Relaxed structures from a DFT study of interstitial N in C (Fd-3m)

They can include metastable forms, forms that only their symmetry keeps from distorting, and reference structures, such as a clean host or a free molecule. Many lattices were held, and may come from another functional. Learned potentials proposed many of the starting structures, and made any amorphous part.

A supercell with the defect (96 C and 1 N atoms, charge +1), relaxed in HSE06:
97
Lattice="-7.1196 3.5598 3.5598 -7.1196 -5.3397 1.7799 0 1.7799 8.8994" pbc="T T T"
C -4.005 -2.228 1.344
C -2.236 -0.447 1.35
C -6.677 -4.894 2.225
C -4.88 -3.119 2.243
C -3.14 -1.341 2.249
C -1.345 0.445 2.228
C -4.905 0.477 2.204
C -7.565 -4.005 3.113
C -7.576 -0.43 3.109
C -4.015 -0.37 3.079
C -5.796 1.354 3.106
C -2.216 1.359 3.101
C -5.763 -2.218 3.15
C -10.235 -3.104 3.989
C -6.68 -3.126 4.016
C -8.458 -1.328 3.995
C -4.963 -1.124 3.994
C -6.724 0.496 4.001
C -3.102 0.497 3.992
C -8.471 2.236 4.015
C -4.903 2.228 3.993
C -11.123 -2.231 4.877
C -7.561 -2.218 4.887
N -3.997 -1.571 4.908
C -9.347 -0.448 4.892
C -5.851 -0.347 4.89
C -2.157 -0.346 4.897
C -7.597 1.353 4.9
C -4.003 1.361 4.89
C -5.8 3.093 4.884
C -8.443 -3.109 5.777
C -10.229 -1.369 5.762
C -6.67 -1.323 5.764
C -3.043 -1.108 5.809
C -8.469 0.441 5.795
C -4.911 0.498 5.794
C -1.293 0.497 5.787
C -6.699 2.222 5.787
C -3.108 2.226 5.785
C -5.754 -2.231 6.633
C -11.13 -0.533 6.644
C -7.54 -3.987 6.67
C -9.327 -2.239 6.669
C -7.554 -0.453 6.676
C -3.986 -0.354 6.717
C -9.373 1.31 6.714
C -5.796 1.352 6.683
C -2.207 1.355 6.683
C -7.596 3.092 6.677
C -4.869 -1.328 7.541
C -6.644 -3.111 7.551
C -12.038 -1.394 7.553
C -8.41 -1.38 7.563
C -10.164 0.237 7.551
C -6.675 0.443 7.564
C -3.11 0.491 7.598
C -8.474 2.218 7.583
C -4.902 2.221 7.577
C -6.716 3.956 7.568
C -12.973 -0.555 8.442
C -5.775 -0.447 8.446
C -11.131 0.735 8.449
C -11.123 -2.25 8.459
C -7.527 -2.242 8.452
C -9.276 -0.55 8.466
C -7.567 1.329 8.456
C -4.002 1.349 8.477
C -0.444 1.338 8.458
C -5.794 3.099 8.461
C -8.438 -3.115 9.349
C -6.661 -1.334 9.344
C -12.104 0.252 9.341
C -8.452 0.436 9.336
C -4.895 0.443 9.35
C -6.682 2.217 9.35
C -10.214 -1.39 9.359
C -3.118 2.224 9.363
C -9.328 -2.246 10.248
C -5.778 -2.222 10.241
C -7.554 -0.444 10.241
C -5.784 1.336 10.235
C -9.362 1.355 10.2
C -7.557 3.128 10.232
C -4.001 3.122 10.231
C -11.11 -0.515 10.255
C -12.021 -1.355 11.136
C -8.452 -1.334 11.124
C -10.248 0.454 11.102
C -6.67 0.453 11.137
C -8.465 2.24 11.113
C -6.676 4.017 11.123
C -12.893 -0.441 12.01
C -9.342 -0.434 11.998
C -11.121 1.341 12.003
C -9.348 3.127 12.02
C -12.01 0.451 12.899
C -10.236 2.227 12.905

A supercell with the defect (96 C and 1 N atoms, charge +1), relaxed in PBEsol:
97
Lattice="-7.1196 3.5598 3.5598 -7.1196 -5.3397 1.7799 0 1.7799 8.8994" pbc="T T T"
C -4.005 -2.228 1.345
C -2.236 -0.447 1.35
C -6.677 -4.894 2.225
C -4.879 -3.118 2.246
C -1.346 0.444 2.227
C -4.907 0.477 2.205
C -3.14 -1.342 2.251
C -7.565 -4.005 3.113
C -7.577 -0.43 3.108
C -4.014 -0.371 3.08
C -5.796 1.354 3.106
C -2.216 1.36 3.1
C -5.762 -2.218 3.153
C -10.234 -3.103 3.989
C -6.681 -3.127 4.016
C -8.459 -1.327 3.995
C -4.97 -1.123 3.999
C -6.727 0.498 4.001
C -3.102 0.498 3.991
C -8.472 2.236 4.015
C -4.903 2.228 3.992
C -11.123 -2.23 4.877
C -7.561 -2.218 4.887
N -3.997 -1.569 4.907
C -9.347 -0.448 4.892
C -5.856 -0.343 4.892
C -2.153 -0.343 4.894
C -7.598 1.354 4.9
C -4.003 1.361 4.89
C -5.8 3.092 4.884
C -8.443 -3.108 5.777
C -10.228 -1.368 5.763
C -6.672 -1.322 5.764
C -3.039 -1.107 5.804
C -8.469 0.441 5.795
C -4.912 0.5 5.794
C -1.292 0.499 5.787
C -6.7 2.223 5.787
C -3.107 2.226 5.785
C -5.754 -2.231 6.631
C -11.13 -0.531 6.646
C -7.539 -3.987 6.67
C -9.326 -2.239 6.669
C -7.554 -0.453 6.676
C -3.987 -0.354 6.715
C -9.373 1.309 6.715
C -5.796 1.353 6.683
C -2.206 1.355 6.683
C -7.597 3.09 6.676
C -4.869 -1.329 7.539
C -6.643 -3.111 7.551
C -12.038 -1.394 7.553
C -8.407 -1.383 7.563
C -10.156 0.236 7.555
C -6.675 0.443 7.564
C -3.11 0.491 7.597
C -8.474 2.217 7.582
C -4.903 2.222 7.578
C -6.719 3.954 7.568
C -12.978 -0.559 8.442
C -5.774 -0.447 8.445
C -11.13 0.729 8.449
C -11.123 -2.25 8.459
C -7.524 -2.243 8.452
C -9.27 -0.554 8.467
C -7.567 1.329 8.456
C -4.003 1.349 8.477
C -0.444 1.338 8.458
C -5.795 3.098 8.461
C -8.437 -3.115 9.35
C -6.659 -1.334 9.344
C -12.112 0.252 9.338
C -8.451 0.435 9.336
C -10.213 -1.389 9.359
C -4.895 0.442 9.35
C -6.682 2.217 9.35
C -3.119 2.224 9.363
C -9.328 -2.246 10.248
C -5.777 -2.221 10.242
C -7.552 -0.444 10.241
C -5.784 1.335 10.235
C -9.362 1.354 10.196
C -7.557 3.128 10.231
C -4 3.122 10.231
C -11.109 -0.514 10.254
C -12.023 -1.355 11.135
C -8.452 -1.334 11.124
C -10.25 0.455 11.099
C -6.67 0.452 11.139
C -8.466 2.24 11.111
C -6.676 4.017 11.123
C -12.892 -0.441 12.01
C -9.342 -0.434 11.997
C -11.12 1.342 12.003
C -9.349 3.127 12.019
C -12.01 0.452 12.9
C -10.236 2.227 12.905

A supercell with the defect (96 C and 1 N atoms, charge +1), relaxed in RPBE:
97
Lattice="-7.1196 3.5598 3.5598 -7.1196 -5.3397 1.7799 0 1.7799 8.8994" pbc="T T T"
C -4.005 -2.228 1.345
C -2.236 -0.447 1.35
C -6.677 -4.894 2.225
C -4.879 -3.118 2.246
C -1.345 0.444 2.227
C -4.907 0.477 2.204
C -3.14 -1.342 2.251
C -7.565 -4.005 3.113
C -7.577 -0.43 3.108
C -4.014 -0.371 3.079
C -5.796 1.354 3.106
C -2.216 1.359 3.101
C -5.762 -2.218 3.152
C -10.234 -3.103 3.989
C -6.68 -3.126 4.016
C -8.459 -1.328 3.995
C -4.97 -1.123 3.995
C -6.727 0.497 4.001
C -3.102 0.498 3.991
C -8.471 2.236 4.015
C -4.903 2.228 3.993
C -11.123 -2.23 4.877
C -7.561 -2.218 4.887
N -3.997 -1.57 4.906
C -9.347 -0.448 4.892
C -5.855 -0.344 4.891
C -2.154 -0.344 4.895
C -7.598 1.354 4.9
C -4.003 1.361 4.89
C -5.8 3.092 4.884
C -8.443 -3.108 5.777
C -10.228 -1.369 5.762
C -6.671 -1.323 5.764
C -3.038 -1.107 5.807
C -8.469 0.441 5.795
C -4.912 0.499 5.794
C -1.292 0.498 5.787
C -6.7 2.223 5.787
C -3.107 2.226 5.785
C -5.754 -2.23 6.632
C -11.13 -0.532 6.645
C -7.539 -3.987 6.67
C -9.326 -2.239 6.668
C -7.554 -0.453 6.676
C -3.987 -0.355 6.716
C -9.373 1.31 6.714
C -5.796 1.352 6.683
C -2.207 1.355 6.683
C -7.597 3.09 6.676
C -4.869 -1.329 7.539
C -6.643 -3.111 7.551
C -12.038 -1.394 7.553
C -8.408 -1.382 7.563
C -10.157 0.236 7.553
C -6.675 0.443 7.564
C -3.11 0.491 7.597
C -8.474 2.217 7.582
C -4.903 2.222 7.578
C -6.719 3.955 7.568
C -12.977 -0.558 8.442
C -5.775 -0.447 8.446
C -11.13 0.729 8.449
C -11.123 -2.25 8.459
C -7.525 -2.243 8.452
C -9.271 -0.553 8.467
C -7.567 1.329 8.456
C -4.003 1.35 8.477
C -0.444 1.338 8.458
C -5.795 3.099 8.461
C -8.437 -3.114 9.35
C -6.66 -1.334 9.344
C -12.11 0.252 9.34
C -8.451 0.435 9.336
C -10.214 -1.389 9.359
C -4.895 0.442 9.35
C -6.682 2.217 9.35
C -3.118 2.224 9.363
C -9.328 -2.246 10.248
C -5.777 -2.221 10.242
C -7.553 -0.444 10.241
C -5.784 1.335 10.235
C -9.362 1.354 10.197
C -7.557 3.128 10.232
C -4 3.122 10.231
C -11.109 -0.514 10.255
C -12.023 -1.355 11.136
C -8.452 -1.334 11.124
C -10.249 0.455 11.1
C -6.67 0.452 11.138
C -8.466 2.24 11.112
C -6.676 4.017 11.123
C -12.892 -0.441 12.01
C -9.342 -0.434 11.997
C -11.12 1.342 12.003
C -9.348 3.127 12.019
C -12.01 0.452 12.9
C -10.236 2.227 12.905

A supercell with the defect (96 C and 1 N atoms, charge +1), relaxed in r2SCAN:
97
Lattice="-7.1196 3.5598 3.5598 -7.1196 -5.3397 1.7799 0 1.7799 8.8994" pbc="T T T"
C -4.007 -2.228 1.344
C -2.237 -0.447 1.351
C -6.676 -4.894 2.225
C -4.879 -3.118 2.242
C -3.139 -1.34 2.249
C -1.343 0.445 2.228
C -4.903 0.48 2.2
C -7.564 -4.005 3.114
C -5.764 -2.216 3.148
C -7.579 -0.431 3.109
C -4.019 -0.365 3.074
C -5.798 1.355 3.105
C -2.218 1.359 3.103
C -10.233 -3.104 3.989
C -6.675 -3.124 4.017
C -8.456 -1.328 3.995
C -4.96 -1.117 3.984
C -6.723 0.496 4.001
C -3.102 0.498 3.99
C -8.47 2.236 4.015
C -4.902 2.229 3.992
C -11.124 -2.231 4.877
C -7.56 -2.218 4.888
N -4.003 -1.568 4.896
C -9.348 -0.448 4.892
C -5.852 -0.347 4.886
C -2.162 -0.349 4.899
C -7.598 1.353 4.9
C -4.005 1.361 4.89
C -5.801 3.093 4.885
C -8.441 -3.108 5.777
C -10.228 -1.368 5.762
C -6.666 -1.324 5.762
C -3.052 -1.112 5.807
C -8.467 0.441 5.794
C -4.91 0.499 5.794
C -1.294 0.495 5.786
C -6.698 2.223 5.787
C -3.106 2.226 5.785
C -5.752 -2.232 6.636
C -11.133 -0.533 6.642
C -7.542 -3.988 6.671
C -9.329 -2.239 6.669
C -7.555 -0.453 6.676
C -3.991 -0.356 6.718
C -9.375 1.311 6.713
C -5.797 1.352 6.683
C -2.209 1.355 6.683
C -7.595 3.094 6.677
C -4.869 -1.328 7.543
C -6.643 -3.111 7.551
C -12.035 -1.394 7.552
C -8.41 -1.379 7.563
C -10.166 0.241 7.551
C -6.674 0.443 7.564
C -3.11 0.49 7.597
C -8.473 2.218 7.583
C -4.901 2.221 7.577
C -6.711 3.96 7.568
C -12.966 -0.551 8.443
C -5.778 -0.446 8.447
C -11.123 -2.251 8.459
C -7.529 -2.242 8.452
C -9.278 -0.551 8.467
C -11.125 0.738 8.452
C -7.569 1.328 8.456
C -4.004 1.349 8.477
C -0.446 1.337 8.458
C -5.795 3.098 8.462
C -8.437 -3.116 9.349
C -6.66 -1.334 9.344
C -8.452 0.435 9.335
C -4.894 0.443 9.35
C -6.681 2.217 9.349
C -10.212 -1.392 9.361
C -12.084 0.25 9.353
C -3.117 2.224 9.363
C -9.329 -2.248 10.249
C -5.78 -2.222 10.241
C -7.556 -0.445 10.241
C -5.786 1.337 10.235
C -9.366 1.351 10.2
C -7.56 3.127 10.231
C -4.004 3.122 10.231
C -11.113 -0.523 10.262
C -12.017 -1.358 11.138
C -8.45 -1.334 11.125
C -10.248 0.451 11.104
C -6.67 0.453 11.136
C -8.466 2.239 11.112
C -6.675 4.016 11.123
C -12.894 -0.442 12.01
C -9.343 -0.435 12
C -11.122 1.341 12.005
C -9.351 3.127 12.02
C -12.009 0.451 12.899
C -10.234 2.227 12.904
